Relaxed structures from a DFT study of a Si dangling bond (backed by two Si and one O) near the interface of SiO2 on Si(001)

They can include metastable forms and reference structures, such as a clean host or a free molecule. Learned potentials proposed many of the starting structures, and made any amorphous part.

A reaction's end (FH6O86Si166, net moment 1 μB), relaxed in r2SCAN:
259
Lattice="12.1738 0 0 0 12.1738 0 -0.3008 0.1299 29.8115" pbc="T T T"
O 5.984 6.068 0.094
Si 9.372 11.246 0.102
O 3.819 1.385 0.203
Si 2.474 8.946 0.398
Si 2.269 0.921 0.532
O 10.43 10.085 0.469
Si 4.495 5.55 0.63
Si 11.741 7.675 0.624
Si 7.127 10.563 0.619
Si 5.298 1.918 0.689
Si 11.919 3.907 0.72
Si 7.471 6.616 0.667
Si 9.571 3.281 0.883
O 9.892 0.301 1.003
Si 2.333 10.979 1.672
Si 3.53 7.337 1.817
Si 6.124 0.076 1.914
Si 1.126 2.433 1.939
Si 7.214 8.588 1.925
Si 10.919 9.429 1.914
Si 8.425 4.962 2.025
Si 12.114 5.865 1.973
Si 4.832 3.733 2.06
Si 9.673 1.392 2.208
Si 4.184 11.557 3.136
Si 5.336 8.008 3.233
Si 0.525 10.415 3.154
Si 2.929 3.139 3.304
Si 1.776 6.638 3.25
Si 9.051 9.091 3.322
Si 7.815 0.686 3.423
Si 11.592 1.782 3.439
Si 6.654 4.281 3.4
Si 10.258 5.553 3.376
Si 1.135 8.547 4.533
Si 3.556 1.218 4.55
Si 6.003 6.177 4.632
Si 4.761 9.803 4.62
Si 10.886 3.678 4.683
Si 2.375 4.915 4.712
Si 9.663 7.341 4.75
Si 8.451 10.96 4.66
Si -0.038 12.109 4.711
Si 7.215 2.479 4.778
Si 1.79 0.608 6.006
Si 5.341 1.832 6.009
Si 0.53 4.305 6.035
Si 4.211 5.527 6.028
Si 7.811 6.735 6.049
Si 11.533 7.97 6.01
Si 2.939 9.155 5.963
Si 6.604 10.367 6.002
Si 10.271 11.557 6.035
Si 9.074 3.071 6.068
Si 9.678 1.228 7.388
Si 1.151 2.454 7.354
Si 4.785 3.674 7.37
Si 8.439 4.902 7.402
Si -0.062 6.134 7.381
Si 3.575 7.352 7.367
Si 7.214 8.558 7.399
Si 10.89 9.758 7.405
Si 2.366 10.966 7.371
Si 5.993 12.193 7.369
Si 7.83 0.637 8.723
Si 11.504 1.856 8.73
Si 2.963 3.078 8.725
Si 6.609 4.269 8.745
Si 10.28 5.521 8.737
Si 1.763 6.725 8.739
Si 0.54 10.395 8.748
Si 4.179 11.573 8.74
Si 5.395 7.936 8.755
Si 9.053 9.149 8.757
Si -0.067 0.055 10.106
Si 3.564 1.249 10.082
Si 7.239 2.457 10.103
Si 10.906 3.69 10.093
Si 2.384 4.895 10.102
Si 5.996 6.089 10.119
Si 9.652 7.311 10.117
Si 1.133 8.55 10.083
Si 4.791 9.761 10.105
Si 8.441 10.997 10.091
Si 5.394 1.849 11.433
Si 11.488 7.932 11.448
Si 2.957 9.135 11.436
Si 6.614 10.391 11.448
Si 10.265 11.63 11.444
Si 1.75 0.663 11.476
Si 9.071 3.099 11.452
Si 0.576 4.276 11.458
Si 4.185 5.487 11.512
Si 7.827 6.688 11.482
Si 9.68 1.295 12.817
Si -0.018 6.104 12.794
Si 3.546 7.339 12.842
Si 7.198 8.545 12.776
Si 10.837 9.774 12.759
Si 2.34 10.961 12.761
Si 5.985 12.219 12.804
Si 1.189 2.488 12.886
Si 4.829 3.631 12.86
Si 8.467 4.876 12.886
Si 7.816 0.714 14.127
Si 8.996 9.199 14.11
Si 0.507 10.328 14.082
Si 4.142 11.551 14.13
Si 11.495 1.905 14.21
Si 6.626 4.252 14.249
Si 10.37 5.512 14.164
Si 1.751 6.689 14.238
Si 5.384 7.972 14.154
Si 3.054 3.013 14.285
Si 9.742 7.403 15.403
Si 8.349 11.048 15.442
Si -0.083 12.161 15.416
Si 5.995 6.159 15.489
Si 1.072 8.541 15.54
Si 4.782 9.772 15.541
Si 3.588 1.105 15.625
Si 10.926 3.725 15.625
Si 2.509 4.89 15.606
Si 7.331 2.17 15.97
Si 7.955 6.66 16.637
Si 10.292 11.415 16.685
Si 1.785 0.099 16.812
H 8.301 1.263 16.776
Si 2.843 9.345 16.813
Si 6.413 10.931 16.793
Si 8.913 3.665 16.93
Si 0.682 4.32 16.935
Si 11.277 8.444 16.86
Si 5.503 1.022 17.024
Si 4.319 5.564 17.015
O 8.337 5.17 17.191
O 10.746 9.943 17.196
O 2.332 10.813 17.317
O 0.394 5.77 17.617
H 4.806 4.336 17.715
O 7.866 7.734 17.858
F 10.094 0.128 17.998
O 1.279 0.752 18.215
O 1.037 3.337 18.19
O 3.083 8.417 18.158
O 6.838 10.204 18.215
O 11.39 7.87 18.385
O 9.283 3.196 18.451
Si 4.154 7.291 18.656
Si 7.023 8.712 18.819
Si 11.752 6.382 18.869
O 5.554 8.055 18.962
Si 1.585 2.087 19.055
O 10.4 5.548 19.096
Si 4.597 1.334 19.222
O 3.195 2.194 19.25
Si 9.704 4.204 19.652
O 4.308 12.014 19.826
O 3.721 6.712 20.133
O 5.618 2.129 20.2
O 0.509 6.399 20.171
O 7.835 8.824 20.207
O 0.796 1.977 20.463
O 10.795 3.445 20.531
O 8.416 4.653 20.484
H 2.118 10.995 20.615
O 6.07 5.716 20.809
O 10.596 0.887 21.149
O 8.002 1.478 21.072
O 8.723 11.15 21.132
Si 3.45 11.382 21.073
Si 11.549 2.203 21.203
H 2.419 8.06 21.159
Si 4.702 6.353 21.395
Si 6.553 2.026 21.516
Si 8.127 9.703 21.535
Si 9.114 0.449 21.644
Si 7.264 4.926 21.554
Si 0.577 6.954 21.684
O 4.203 10.088 21.687
O 1.763 8.036 21.862
O 11.342 7.648 22.048
O 6.721 3.513 22.135
O 3.341 0.342 22.226
O 5.066 7.697 22.204
O 3.995 5.24 22.326
O 6.726 9.822 22.323
O 9.205 9.025 22.51
O 5.865 1.063 22.635
O 0.783 5.662 22.637
Si 5.24 9.256 22.594
O 11.794 2.646 22.741
O 7.762 5.84 22.796
Si 4.343 1.13 23.214
O 3.905 2.679 23.167
O 9.967 4.565 23.201
Si 10.406 8.232 23.215
O 9.023 0.542 23.262
Si 3.876 4.225 23.582
Si 11.002 3.509 23.86
Si 8.962 5.648 23.866
O 9.756 7.032 24.098
Si 1.079 5.299 24.177
O 11.297 9.149 24.217
O 4.986 9.427 24.193
O 2.455 4.485 24.293
O 11.298 0.232 24.454
Si 9.848 0.932 24.585
O 4.258 0.451 24.689
O -0.097 4.332 24.745
O 5.047 4.505 24.674
O 10.099 2.519 24.758
O 1.153 6.667 25.019
O 1.704 11.992 24.959
O 4.808 7.046 25.127
O 8.409 5.108 25.276
Si 5.44 8.499 25.446
O 7.068 8.482 25.593
Si 0.224 12.156 25.598
Si 11.186 9.376 25.826
Si 3.093 12.273 25.759
O 9.061 0.436 25.884
Si 4.951 5.613 25.853
O 9.593 9.422 26.086
O -0.239 10.749 26.294
Si 1.126 7.374 26.469
O 2.269 8.521 26.496
O 0.317 1.318 26.555
O 11.871 8.132 26.628
Si 8.078 9.255 26.608
O 2.914 1.392 26.729
Si 7.755 5.065 26.743
O 6.287 5.738 26.743
O 3.318 11.002 26.727
O 3.681 5.246 26.762
O 7.457 10.74 26.807
O 4.828 8.968 26.875
O 7.459 3.541 27.175
Si 3.333 9.475 27.249
Si 8.278 12.085 27.173
Si 1.559 1.926 27.449
O 1.751 3.547 27.608
O 1.388 6.205 27.581
O 7.269 1.023 27.751
Si 2.479 5.003 27.804
O 8.734 5.86 27.767
O 8.176 8.461 28.011
O 9.329 11.722 28.348
Si 7.287 2.505 28.394
Si 8.745 7.146 28.787
O 3.031 9.378 28.839
O 1.271 1.208 28.877
H -0.152 4.278 29.124
O 5.895 2.606 29.232
H 6.039 10.475 29.188
O 8.564 2.785 29.339
O 3.162 5.153 29.269
O 10.276 7.418 29.314
O 0.679 8.454 29.805

A reaction's end (FH6O86Si166, net moment 1 μB), relaxed in r2SCAN:
259
Lattice="12.1738 0 0 0 12.1738 0 -0.3008 0.1299 29.8115" pbc="T T T"
O 5.971 6.075 0.075
Si 9.359 11.255 0.091
O 3.811 1.394 0.189
Si 2.463 8.96 0.379
Si 2.26 0.928 0.511
O 10.417 10.093 0.454
Si 4.482 5.557 0.613
Si 7.459 6.624 0.642
Si 11.73 7.684 0.605
Si 7.114 10.573 0.606
Si 5.287 1.927 0.679
Si 11.907 3.915 0.704
Si 9.559 3.289 0.868
O 9.88 0.309 0.994
Si 2.321 10.989 1.658
Si 3.518 7.347 1.797
Si 6.112 0.085 1.903
Si 1.113 2.44 1.92
Si 7.202 8.594 1.906
Si 10.908 9.436 1.899
Si 4.819 3.744 2.048
Si 8.412 4.973 2.007
Si 12.101 5.875 1.956
Si 9.66 1.402 2.197
Si 0.512 10.424 3.14
Si 4.171 11.567 3.124
Si 1.763 6.648 3.233
Si 5.324 8.016 3.216
Si 2.915 3.147 3.29
Si 9.038 9.099 3.305
Si 7.803 0.696 3.412
Si 11.581 1.791 3.425
Si 6.642 4.293 3.386
Si 10.246 5.562 3.359
Si 3.541 1.227 4.538
Si 1.121 8.556 4.518
Si 5.989 6.187 4.619
Si 4.748 9.81 4.605
Si 8.439 10.968 4.645
Si 10.873 3.687 4.668
Si 2.36 4.925 4.697
Si 9.648 7.35 4.735
Si 12.122 12.117 4.699
Si 7.201 2.49 4.765
Si 2.925 9.163 5.949
Si 1.775 0.617 5.995
Si 5.327 1.843 5.997
Si 0.516 4.315 6.023
Si 4.197 5.537 6.015
Si 7.797 6.744 6.036
Si 11.518 7.979 5.995
Si 6.59 10.376 5.988
Si 10.257 11.565 6.023
Si 9.061 3.081 6.055
Si 1.136 2.463 7.345
Si 9.663 1.237 7.375
Si 4.769 3.684 7.358
Si 8.423 4.911 7.39
Si 12.094 6.144 7.368
Si 3.56 7.361 7.355
Si 7.2 8.568 7.386
Si 10.873 9.764 7.395
Si 2.351 10.973 7.358
Si 5.979 12.202 7.355
Si 7.816 0.647 8.711
Si 11.487 1.866 8.72
Si 2.949 3.087 8.717
Si 6.593 4.28 8.735
Si 10.263 5.532 8.727
Si 1.745 6.735 8.726
Si 5.382 7.947 8.744
Si 0.523 10.402 8.735
Si 4.165 11.581 8.725
Si 9.036 9.154 8.75
Si -0.083 0.062 10.095
Si 3.552 1.254 10.07
Si 7.224 2.466 10.092
Si 10.888 3.701 10.084
Si 2.363 4.907 10.09
Si 5.978 6.1 10.109
Si 9.629 7.314 10.114
Si 1.114 8.557 10.072
Si 4.777 9.773 10.093
Si 8.427 11.007 10.08
Si 5.382 1.853 11.425
Si 9.053 3.111 11.445
Si 11.469 7.937 11.44
Si 2.941 9.144 11.421
Si 6.601 10.405 11.44
Si 10.25 11.637 11.436
Si 1.736 0.669 11.461
Si 0.556 4.287 11.452
Si 4.16 5.504 11.498
Si 7.806 6.686 11.485
Si 2.325 10.968 12.747
Si 5.986 0.058 12.809
Si 9.672 1.308 12.805
Si 4.796 3.646 12.828
Si -0.046 6.111 12.792
Si 3.521 7.355 12.836
Si 7.174 8.555 12.764
Si 10.821 9.78 12.751
Si 1.175 2.493 12.872
Si 8.436 4.872 12.897
Si 7.818 0.762 14.142
Si 5.363 7.987 14.148
Si 8.975 9.206 14.097
Si 0.492 10.332 14.071
Si 4.13 11.56 14.113
Si 11.486 1.919 14.198
Si 10.344 5.52 14.17
Si 1.725 6.703 14.233
Si 3.038 3.022 14.266
Si 6.567 4.236 14.257
Si 9.699 7.411 15.415
Si 8.339 11.073 15.415
Si -0.102 12.169 15.399
Si 5.964 6.17 15.472
Si 1.037 8.552 15.542
Si 4.757 9.789 15.534
Si 3.58 1.112 15.607
Si 10.919 3.728 15.631
Si 2.497 4.899 15.586
Si 7.144 2.408 15.728
Si 7.925 6.604 16.64
Si 10.261 11.455 16.677
Si 1.769 0.115 16.793
Si 2.814 9.36 16.806
Si 6.418 10.937 16.766
Si 8.881 3.57 16.873
Si 0.681 4.341 16.926
Si 11.232 8.464 16.865
Si 5.53 1.065 16.974
Si 4.293 5.59 17.001
O 8.296 5.085 17.13
O 10.715 9.97 17.213
O 2.311 10.832 17.309
O 0.417 5.802 17.599
H 4.782 4.36 17.697
O 7.814 7.637 17.899
O 3.041 8.431 18.146
O 1.262 0.778 18.193
O 1.036 3.369 18.197
O 6.863 10.173 18.164
O 9.217 3.113 18.412
O 11.309 7.847 18.375
Si 4.109 7.306 18.65
Si 11.726 6.366 18.842
Si 6.995 8.688 18.806
Si 1.585 2.106 19.038
O 10.418 5.444 19.008
O 5.502 8.095 18.961
Si 4.617 1.368 19.176
O 3.195 2.197 19.24
Si 9.655 4.149 19.587
O 4.359 12.037 19.776
O 3.697 6.661 20.09
O 5.644 2.156 20.157
O 0.449 6.406 20.164
O 7.811 8.83 20.193
O 0.776 1.976 20.442
O 8.39 4.672 20.414
O 10.695 3.357 20.506
H 2.147 11.052 20.531
O 6.052 5.739 20.785
Si 3.475 11.423 21.014
O 8.027 1.501 21.051
O 8.7 11.156 21.131
O 10.628 0.804 21.161
Si 11.534 2.188 21.186
H 11.546 11.382 21.218
Si 4.669 6.37 21.361
F 11.885 10.52 21.363
Si 6.565 2.051 21.481
Si 7.255 4.951 21.507
Si 8.092 9.704 21.524
Si 9.093 0.447 21.652
Si 0.515 6.975 21.671
H 1.42 8.999 21.714
O 4.177 10.131 21.678
O 1.665 8.086 21.894
O 11.229 7.572 22.022
O 6.734 3.533 22.102
O 3.347 0.395 22.156
O 5.039 7.719 22.163
O 3.996 5.258 22.319
O 6.688 9.847 22.297
O 9.152 9.034 22.52
O 5.874 1.081 22.593
O 0.838 5.694 22.604
Si 5.204 9.269 22.566
O 11.766 2.65 22.715
O 7.765 5.857 22.75
O 3.921 2.699 23.149
Si 4.348 1.149 23.171
O 9.959 4.584 23.182
Si 10.356 8.226 23.2
O 9.01 0.575 23.26
Si 3.885 4.243 23.57
Si 10.994 3.531 23.839
Si 8.937 5.656 23.847
Si 1.096 5.32 24.147
O 9.707 7.046 24.115
O 11.286 9.13 24.181
O 4.957 9.434 24.169
O 2.461 4.49 24.283
O 11.287 0.249 24.428
O 4.249 0.449 24.637
Si 9.844 0.958 24.585
O -0.09 4.353 24.699
O 5.051 4.518 24.667
O 10.103 2.543 24.751
O 1.696 12.002 24.913
O 1.157 6.678 25.002
O 4.797 7.057 25.112
O 8.37 5.095 25.243
Si 5.424 8.514 25.423
O 7.052 8.504 25.566
Si 0.221 12.159 25.565
Si 3.086 12.281 25.715
Si 4.944 5.628 25.843
Si 11.177 9.373 25.79
O 9.061 0.461 25.882
O 9.584 9.437 26.052
O -0.241 10.747 26.248
O 0.315 1.315 26.529
Si 1.117 7.38 26.453
O 2.255 8.53 26.484
O 11.858 8.135 26.602
Si 8.07 9.268 26.579
O 2.909 1.401 26.684
Si 7.74 5.073 26.723
O 3.673 5.258 26.749
O 6.277 5.758 26.736
O 3.303 11.013 26.688
O 7.454 10.755 26.784
O 4.815 8.984 26.855
O 7.441 3.553 27.164
Si 3.32 9.491 27.229
Si 8.27 12.098 27.163
Si 1.559 1.928 27.42
O 1.746 3.549 27.584
O 1.376 6.209 27.564
O 7.256 1.033 27.737
O 8.732 5.87 27.733
Si 2.469 5.009 27.787
O 8.172 8.47 27.979
O 9.318 11.733 28.338
Si 7.275 2.515 28.382
O 1.276 1.208 28.847
Si 8.736 7.154 28.758
O 3.018 9.403 28.819
H -0.167 4.284 29.106
O 5.885 2.616 29.222
H 6.029 10.489 29.171
O 8.556 2.793 29.323
O 3.148 5.156 29.254
O 10.265 7.428 29.293
O 0.668 8.465 29.785

A reaction's end (FH6O86Si166, net moment 1 μB), relaxed in r2SCAN:
259
Lattice="12.1738 0 0 0 12.1738 0 -0.3008 0.1299 29.8115" pbc="T T T"
O 5.981 6.079 0.078
Si 9.368 11.255 0.09
O 3.821 1.396 0.186
Si 2.467 8.957 0.378
Si 2.271 0.932 0.514
O 10.431 10.099 0.457
Si 4.493 5.56 0.615
Si 11.733 7.685 0.606
Si 7.124 10.573 0.608
Si 5.297 1.931 0.677
Si 11.92 3.918 0.705
Si 7.468 6.627 0.651
Si 9.572 3.295 0.867
O 9.887 0.316 0.983
Si 2.333 10.99 1.656
Si 3.529 7.35 1.799
Si 6.124 0.088 1.901
Si 1.129 2.444 1.922
Si 7.213 8.598 1.911
Si 10.919 9.439 1.901
Si 4.832 3.746 2.048
Si 8.425 4.976 2.009
Si 12.114 5.878 1.955
Si 9.673 1.405 2.191
Si 0.527 10.425 3.14
Si 4.184 11.569 3.123
Si 1.776 6.651 3.234
Si 5.335 8.021 3.218
Si 2.93 3.151 3.292
Si 9.051 9.104 3.307
Si 7.816 0.7 3.408
Si 11.596 1.79 3.419
Si 6.655 4.295 3.385
Si 10.26 5.566 3.359
Si 3.557 1.23 4.537
Si 1.139 8.559 4.52
Si 6.006 6.192 4.617
Si 4.763 9.816 4.61
Si 8.453 10.973 4.644
Si 10.893 3.688 4.659
Si 2.378 4.929 4.698
Si 9.666 7.355 4.734
Si -0.036 12.119 4.697
Si 7.218 2.493 4.762
Si 1.792 0.618 5.993
Si 5.344 1.848 5.995
Si 9.084 3.081 6.043
Si 0.532 4.318 6.018
Si 4.217 5.542 6.014
Si 7.815 6.749 6.034
Si 11.535 7.983 5.995
Si 2.942 9.165 5.954
Si 6.608 10.385 5.99
Si 10.272 11.568 6.021
Si 1.153 2.466 7.337
Si 5.999 0.041 7.358
Si 9.68 1.241 7.371
Si 4.794 3.692 7.355
Si 8.456 4.911 7.374
Si -0.059 6.146 7.365
Si 3.581 7.362 7.36
Si 7.22 8.575 7.385
Si 10.892 9.769 7.393
Si 2.37 10.977 7.36
Si 7.835 0.663 8.717
Si 11.505 1.868 8.713
Si 2.966 3.096 8.704
Si 6.636 4.277 8.717
Si 10.286 5.533 8.722
Si 1.764 6.731 8.728
Si 5.406 7.95 8.745
Si 9.056 9.161 8.749
Si 0.541 10.408 8.735
Si 4.186 11.589 8.725
Si -0.064 0.071 10.093
Si 3.57 1.272 10.056
Si 7.253 2.485 10.108
Si 10.909 3.701 10.078
Si 2.379 4.9 10.095
Si 6.034 6.094 10.083
Si 9.653 7.317 10.109
Si 1.135 8.559 10.066
Si 4.802 9.781 10.095
Si 8.447 11.018 10.075
Si 5.39 1.872 11.418
Si 4.222 5.484 11.447
Si 11.493 7.934 11.433
Si 2.96 9.153 11.413
Si 6.629 10.412 11.444
Si 10.265 11.654 11.432
Si 1.759 0.688 11.45
Si 9.09 3.136 11.466
Si 0.566 4.266 11.461
Si 7.839 6.696 11.49
Si 10.831 9.783 12.727
Si 2.338 10.988 12.73
Si 5.989 0.073 12.788
Si 9.69 1.32 12.818
Si 4.804 3.655 12.836
Si -0.021 6.103 12.783
Si 3.61 7.337 12.755
Si 7.218 8.567 12.777
Si 1.174 2.473 12.903
Si 8.485 4.909 12.928
Si 0.499 10.339 14.032
Si 7.804 0.798 14.119
Si 1.846 6.632 14.11
Si 5.389 8.002 14.132
Si 9.018 9.228 14.118
Si 4.142 11.569 14.1
Si 6.589 4.252 14.248
Si 10.4 5.565 14.233
Si 11.491 1.872 14.26
Si 3.038 3.028 14.29
Si 1.296 8.532 15.268
Si 6.005 6.193 15.45
Si 8.311 11.11 15.38
Si 9.813 7.503 15.5
Si 4.788 9.809 15.524
Si -0.142 12.073 15.477
Si 3.578 1.102 15.602
Si 2.506 4.918 15.611
Si 7.141 2.429 15.728
Si 10.935 3.728 15.665
Si 7.971 6.64 16.615
Si 1.768 0.099 16.794
Si 2.853 9.357 16.772
Si 6.423 10.963 16.765
Si 10.123 11.496 16.753
Si 8.877 3.582 16.886
H 0.148 9.054 16.903
Si 5.522 1.081 16.981
Si 0.656 4.438 16.966
Si 4.34 5.596 16.982
O 8.323 5.116 17.095
Si 10.926 8.674 17.277
O 2.286 10.8 17.305
O 0.301 5.907 17.612
O 10.209 10.099 17.613
H 4.829 4.368 17.68
F 9.885 0.484 17.824
O 7.817 7.66 17.882
O 3.038 8.409 18.11
O 1.28 0.836 18.162
O 1.045 3.457 18.226
O 6.863 10.193 18.16
O 9.134 3.124 18.434
Si 4.127 7.302 18.625
O 11.055 7.859 18.67
Si 6.996 8.704 18.794
Si 11.633 6.371 18.92
O 5.502 8.111 18.946
Si 1.577 2.158 19.033
O 10.369 5.403 19.052
Si 4.596 1.384 19.187
O 3.19 2.24 19.241
Si 9.606 4.111 19.629
O 4.301 12.051 19.774
O 3.695 6.672 20.069
O 5.63 2.144 20.179
O 0.443 6.374 20.185
O 7.806 8.816 20.184
O 0.764 1.993 20.427
O 10.674 3.34 20.521
O 8.35 4.643 20.46
H 2.12 11.019 20.559
O 6.018 5.716 20.816
Si 3.452 11.416 21.023
O 8.011 1.495 21.085
O 8.672 11.149 21.092
O 10.602 0.818 21.168
Si 11.519 2.163 21.189
H 2.061 8.541 21.304
Si 4.631 6.359 21.366
Si 6.549 2.034 21.507
Si 7.217 4.931 21.548
Si 8.095 9.698 21.508
Si 9.096 0.426 21.639
Si 0.547 6.916 21.701
O 4.173 10.11 21.651
O 11.327 7.664 22.03
O 1.821 7.878 21.954
O 6.693 3.515 22.143
O 3.323 0.366 22.18
O 5.009 7.708 22.163
O 3.931 5.251 22.312
O 6.693 9.813 22.294
O 9.185 9.039 22.483
O 5.846 1.06 22.608
Si 5.202 9.257 22.558
O 11.774 2.644 22.715
O 0.725 5.63 22.655
O 7.744 5.847 22.778
O 3.889 2.687 23.145
Si 4.324 1.139 23.184
O 9.96 4.581 23.174
Si 10.383 8.246 23.195
O 8.993 0.483 23.257
Si 3.842 4.233 23.565
Si 10.972 3.502 23.832
Si 8.947 5.655 23.843
O 9.735 7.044 24.075
Si 1.042 5.271 24.192
O 11.276 9.161 24.198
O 4.953 9.435 24.159
O 2.423 4.465 24.295
O 11.278 0.245 24.441
Si 9.817 0.92 24.566
O 5.018 4.517 24.65
O 4.232 0.448 24.653
O 10.039 2.513 24.702
O -0.131 4.295 24.751
O 1.679 12.004 24.933
O 1.115 6.642 25.025
O 4.798 7.057 25.099
O 8.403 5.112 25.255
Si 5.419 8.514 25.414
O 7.047 8.505 25.564
Si 0.205 12.168 25.584
Si 3.071 12.28 25.73
Si 4.935 5.626 25.828
Si 11.167 9.386 25.81
O 9.046 0.441 25.879
O 9.573 9.436 26.066
O -0.256 10.759 26.277
O 0.303 1.328 26.543
Si 1.103 7.376 26.462
O 2.247 8.521 26.471
O 11.85 8.142 26.612
Si 8.057 9.267 26.587
O 2.901 1.402 26.698
Si 7.745 5.072 26.721
O 3.665 5.272 26.744
O 6.275 5.743 26.714
O 3.29 11.008 26.698
O 4.806 8.981 26.843
O 7.437 10.75 26.8
O 7.451 3.549 27.157
Si 3.31 9.481 27.222
Si 8.264 12.091 27.167
Si 1.552 1.937 27.429
O 1.747 3.558 27.589
O 1.374 6.218 27.585
O 7.261 1.033 27.748
O 8.723 5.868 27.746
Si 2.471 5.017 27.792
O 8.159 8.464 27.985
O 9.32 11.724 28.334
Si 7.284 2.519 28.382
Si 8.736 7.155 28.766
O 3.016 9.386 28.813
O 1.274 1.218 28.857
H -0.154 4.287 29.108
O 5.894 2.624 29.223
H 6.036 10.486 29.176
O 8.565 2.803 29.321
O 3.162 5.159 29.254
O 10.267 7.432 29.294
O 0.671 8.467 29.787
